Relaxed crystal structures

ThNI (R-3m), relaxed in r2SCAN+D4:
{"group": "R-3m", "cell": {"a": 4.077, "c": 33.217}, "sites": [["Th", "6c", 0, 0, 0.1231], ["N", "6c", 0, 0, 0.1939], ["I", "6c", 0, 0, 0.3863]]}

AuThN (R-3m), relaxed in r2SCAN+D4:
{"group": "R-3m", "cell": {"a": 4.022, "c": 26.48}, "sites": [["Th", "6c", 0, 0, 0.1115], ["N", "6c", 0, 0, 0.2007], ["Au", "6c", 0, 0, 0.3624]]}

ThSiN (R-3m), relaxed in r2SCAN+D4:
{"group": "R-3m", "cell": {"a": 3.956, "c": 25.411}, "sites": [["Th", "6c", 0, 0, 0.1087], ["N", "6c", 0, 0, 0.2018], ["Si", "6c", 0, 0, 0.3502]]}
